Relaxed crystal structures

La3AgO5 (P63/mcm), relaxed in r2SCAN:
{"group": "P6_3/mcm", "cell": {"a": 7.278, "c": 5.949}, "sites": [["Ag", "2a", 0, 0, 0.25], ["La", "6g", 0.3976, 0, 0.25], ["O", "4d", "1/3", "2/3", 0], ["O", "6g", 0.7104, 0, 0.25]]}

La3AgO5 (Pnma), relaxed in r2SCAN:
{"group": "Pnma", "cell": {"a": 13.026, "b": 3.896, "c": 11.933}, "sites": [["La", "4c", 0.4405, 0.25, 0.3739], ["La", "4c", 0.4034, 0.75, 0.0887], ["La", "4c", 0.183, 0.75, 0.3289], ["Ag", "4c", 0.2006, 0.25, 0.0943], ["O", "4c", 0.3201, 0.25, 0.2078], ["O", "4c", 0.0812, 0.25, 0.9854], ["O", "4c", 0.5157, 0.75, 0.2576], ["O", "4c", 0.5739, 0.75, 0.0219], ["O", "4c", 0.73, 0.25, 0.0738]]}

La3AgO5 (P21/m), relaxed in r2SCAN:
{"group": "P2_1/m", "cell": {"a": 9.096, "b": 3.797, "c": 10.116, "beta": 117.03}, "sites": [["La", "2e", 0.453, 0.25, 0.143], ["La", "2e", 0.2987, 0.75, 0.3856], ["La", "2e", 0.1134, 0.25, 0.6733], ["Ag", "2e", 0.0762, 0.75, 0.9352], ["O", "2e", 0.9334, 0.75, 0.7067], ["O", "2e", 0.283, 0.75, 0.1362], ["O", "2e", 0.3804, 0.25, 0.8714], ["O", "2e", 0.168, 0.75, 0.5643], ["O", "2e", 0.4562, 0.25, 0.381]]}

La3AgO5 (I4132), relaxed in r2SCAN:
{"group": "I4_132", "cell": {"a": 11.121}, "sites": [["Ag", "8a", 0.125, 0.125, 0.125], ["La", "24h", 0.125, 0.3809, 0.8691], ["O", "16e", 0.0187, 0.0187, 0.0187], ["O", "24f", 0.4972, 0, 0.25]]}

La3AgO5 (R3m), relaxed in r2SCAN:
{"group": "R3m", "cell": {"a": 3.905, "c": 36.889}, "sites": [["Ag", "3a", 0, 0, 0], ["O", "3a", 0, 0, 0.0559], ["La", "3a", 0, 0, 0.413], ["O", "3a", 0, 0, 0.7792], ["La", "3a", 0, 0, 0.1629], ["O", "3a", 0, 0, 0.5077], ["O", "3a", 0, 0, 0.2251], ["La", "3a", 0, 0, 0.5831], ["O", "3a", 0, 0, 0.9456]]}

La3AgO5 (C2/m), relaxed in r2SCAN:
{"group": "C2/m", "cell": {"a": 18.706, "b": 3.854, "c": 9.676, "beta": 109.25}, "sites": [["La", "4i", 0.4027, 0, 0.839], ["La", "4i", 0.9282, 0, 0.1974], ["La", "4i", 0.8334, 0, 0.4822], ["Ag", "4i", 0.7396, 0, 0.8339], ["O", "4i", 0.6316, 0, 0.6791], ["O", "4i", 0.8532, 0, 0.9443], ["O", "4i", 0.4635, 0, 0.1056], ["O", "4i", 0.6981, 0, 0.4046], ["O", "4i", 0.0651, 0, 0.2987]]}

La3AgO5 (Pnma), relaxed in r2SCAN:
{"group": "Pnma", "cell": {"a": 17.476, "b": 3.824, "c": 9.614}, "sites": [["La", "4c", 0.083, 0.25, 0.407], ["La", "4c", 0.1736, 0.75, 0.0902], ["La", "4c", 0.1609, 0.75, 0.7181], ["Ag", "4c", 0.9725, 0.75, 0.1291], ["O", "4c", 0.8568, 0.75, 0.0864], ["O", "4c", 0.0707, 0.75, 0.2429], ["O", "4c", 0.9413, 0.25, 0.4388], ["O", "4c", 0.203, 0.25, 0.2274], ["O", "4c", 0.189, 0.25, 0.583]]}

La3AgO5 (P21/m), relaxed in r2SCAN:
{"group": "P2_1/m", "cell": {"a": 9.618, "b": 3.825, "c": 9.285, "beta": 109.91}, "sites": [["La", "2e", 0.6483, 0.25, 0.1673], ["La", "2e", 0.0229, 0.75, 0.3408], ["La", "2e", 0.3923, 0.75, 0.3286], ["Ag", "2e", 0.8457, 0.75, 0.9393], ["O", "2e", 0.8152, 0.75, 0.7092], ["O", "2e", 0.7998, 0.75, 0.1363], ["O", "2e", 0.5215, 0.25, 0.8778], ["O", "2e", 0.8966, 0.25, 0.39], ["O", "2e", 0.5434, 0.25, 0.3926]]}

La3AgO5 (P3m1), relaxed in r2SCAN:
{"group": "P3m1", "cell": {"a": 3.896, "c": 98.182}, "sites": [["Ag", "1a", 0, 0, 0], ["Ag", "1a", 0, 0, 0.6294], ["Ag", "1a", 0, 0, 0.753], ["Ag", "1a", 0, 0, 0.8765], ["Ag", "1c", "2/3", "1/3", 0.5677], ["Ag", "1c", "2/3", "1/3", 0.6912], ["Ag", "1c", "2/3", "1/3", 0.8147], ["Ag", "1c", "2/3", "1/3", 0.9383], ["La", "1b", "1/3", "2/3", 0.0288], ["La", "1b", "1/3", "2/3", 0.5983], ["La", "1b", "1/3", "2/3", 0.6601], ["La", "1b", "1/3", "2/3", 0.7219], ["La", "1b", "1/3", "2/3", 0.7836], ["La", "1b", "1/3", "2/3", 0.8454], ["La", "1b", "1/3", "2/3", 0.9072], ["La", "1b", "1/3", "2/3", 0.969], ["La", "1a", 0, 0, 0.06], ["La", "1a", 0, 0, 0.1233], ["La", "1a", 0, 0, 0.1867], ["La", "1a", 0, 0, 0.25], ["La", "1a", 0, 0, 0.3133], ["La", "1a", 0, 0, 0.3767], ["La", "1a", 0, 0, 0.44], ["La", "1a", 0, 0, 0.5033], ["La", "1b", "1/3", "2/3", 0.0922], ["La", "1b", "1/3", "2/3", 0.1555], ["La", "1b", "1/3", "2/3", 0.2188], ["La", "1b", "1/3", "2/3", 0.2822], ["La", "1b", "1/3", "2/3", 0.3455], ["La", "1b", "1/3", "2/3", 0.4088], ["La", "1b", "1/3", "2/3", 0.4721], ["La", "1b", "1/3", "2/3", 0.5359], ["O", "1c", "2/3", "1/3", 0.0429], ["O", "1c", "2/3", "1/3", 0.1063], ["O", "1c", "2/3", "1/3", 0.1696], ["O", "1c", "2/3", "1/3", 0.2329], ["O", "1c", "2/3", "1/3", 0.2963], ["O", "1c", "2/3", "1/3", 0.3596], ["O", "1c", "2/3", "1/3", 0.4229], ["O", "1c", "2/3", "1/3", 0.4862], ["O", "1b", "1/3", "2/3", 0.0659], ["O", "1b", "1/3", "2/3", 0.1292], ["O", "1b", "1/3", "2/3", 0.1925], ["O", "1b", "1/3", "2/3", 0.2559], ["O", "1b", "1/3", "2/3", 0.3192], ["O", "1b", "1/3", "2/3", 0.3825], ["O", "1b", "1/3", "2/3", 0.4458], ["O", "1b", "1/3", "2/3", 0.5092], ["O", "1a", 0, 0, 0.0843], ["O", "1a", 0, 0, 0.1476], ["O", "1a", 0, 0, 0.2109], ["O", "1a", 0, 0, 0.2743], ["O", "1a", 0, 0, 0.3376], ["O", "1a", 0, 0, 0.4009], ["O", "1a", 0, 0, 0.4642], ["O", "1a", 0, 0, 0.5274], ["O", "1a", 0, 0, 0.0214], ["O", "1a", 0, 0, 0.9793], ["O", "1a", 0, 0, 0.6088], ["O", "1a", 0, 0, 0.6502], ["O", "1a", 0, 0, 0.7323], ["O", "1a", 0, 0, 0.7738], ["O", "1a", 0, 0, 0.8559], ["O", "1a", 0, 0, 0.8973], ["O", "1c", "2/3", "1/3", 0.5473], ["O", "1c", "2/3", "1/3", 0.5885], ["O", "1c", "2/3", "1/3", 0.6706], ["O", "1c", "2/3", "1/3", 0.712], ["O", "1c", "2/3", "1/3", 0.7941], ["O", "1c", "2/3", "1/3", 0.8356], ["O", "1c", "2/3", "1/3", 0.9176], ["O", "1c", "2/3", "1/3", 0.9591]]}

La3AgO5 (P21/m), relaxed in r2SCAN:
{"group": "P2_1/m", "cell": {"a": 6.749, "b": 3.909, "c": 49.482, "beta": 95.73}, "sites": [["La", "2e", 0.1049, 0.75, 0.0309], ["La", "2e", 0.6051, 0.25, 0.0311], ["La", "2e", 0.9871, 0.25, 0.0949], ["La", "2e", 0.4836, 0.75, 0.0947], ["La", "2e", 0.1953, 0.75, 0.1579], ["La", "2e", 0.6952, 0.25, 0.1555], ["La", "2e", 0.0641, 0.25, 0.2221], ["La", "2e", 0.5868, 0.75, 0.2194], ["La", "2e", 0.0479, 0.75, 0.2875], ["La", "2e", 0.8664, 0.25, 0.3473], ["La", "2e", 0.7347, 0.75, 0.4091], ["La", "2e", 0.5681, 0.25, 0.4692], ["Ag", "2e", 0.534, 0.25, 0.2843], ["Ag", "2e", 0.3682, 0.75, 0.3499], ["Ag", "2e", 0.2328, 0.25, 0.4071], ["Ag", "2e", 0.0695, 0.75, 0.4709], ["O", "2e", 0.2506, 0.25, 0], ["O", "2e", 0.4491, 0.75, 0.0447], ["O", "2e", 0.9486, 0.25, 0.0446], ["O", "2e", 0.6415, 0.25, 0.0814], ["O", "2e", 0.1415, 0.75, 0.0808], ["O", "2e", 0.8434, 0.75, 0.1258], ["O", "2e", 0.3378, 0.25, 0.1257], ["O", "2e", 0.5416, 0.75, 0.1697], ["O", "2e", 1.0366, 0.25, 0.171], ["O", "2e", 0.7165, 0.25, 0.2056], ["O", "2e", 0.2445, 0.75, 0.2085], ["O", "2e", 0.9117, 0.75, 0.2432], ["O", "2e", 0.2355, 0.25, 0.2711], ["O", "2e", 0.8329, 0.25, 0.298], ["O", "2e", 0.0691, 0.75, 0.3373], ["O", "2e", 0.6707, 0.75, 0.3599], ["O", "2e", 0.9298, 0.25, 0.3966], ["O", "2e", 0.5328, 0.25, 0.4198], ["O", "2e", 0.7694, 0.75, 0.4585], ["O", "2e", 0.3721, 0.75, 0.4816]]}

La3AgO5 (Pbcm), relaxed in r2SCAN:
{"group": "Pbcm", "cell": {"a": 9.008, "b": 12.39, "c": 12.161}, "sites": [["Ag", "8e", 0.1246, 0.2065, 0.1198], ["La", "4d", 0.1292, 0.5623, 0.25], ["La", "4d", 0.3787, 0.0624, 0.25], ["La", "8e", 0.1262, 0.6052, 0.5673], ["La", "8e", 0.3762, 0.1063, 0.5663], ["O", "4d", 0.1258, 0.9859, 0.25], ["O", "4d", 0.3758, 0.4858, 0.25], ["O", "8e", 0.1054, 0.705, 0.1129], ["O", "8e", 0.1262, 0.0376, 0.5757], ["O", "8e", 0.3551, 0.2043, 0.1129], ["O", "8e", 0.376, 0.5395, 0.5749]]}

La3AgO5 (Pbca), relaxed in r2SCAN:
{"group": "Pbca", "cell": {"a": 9.072, "b": 12.346, "c": 12.159}, "sites": [["Ag", "8c", 0.1249, 0.2062, 0.1157], ["La", "8c", 0.3752, 0.0629, 0.2495], ["La", "8c", 0.3758, 0.1048, 0.5673], ["La", "8c", 0.8741, 0.1049, 0.5675], ["O", "8c", 0.1251, 0.9874, 0.2507], ["O", "8c", 0.1248, 0.0384, 0.5745], ["O", "8c", 0.6251, 0.0382, 0.5769], ["O", "8c", 0.3506, 0.2057, 0.1119], ["O", "8c", 0.8993, 0.205, 0.1119]]}
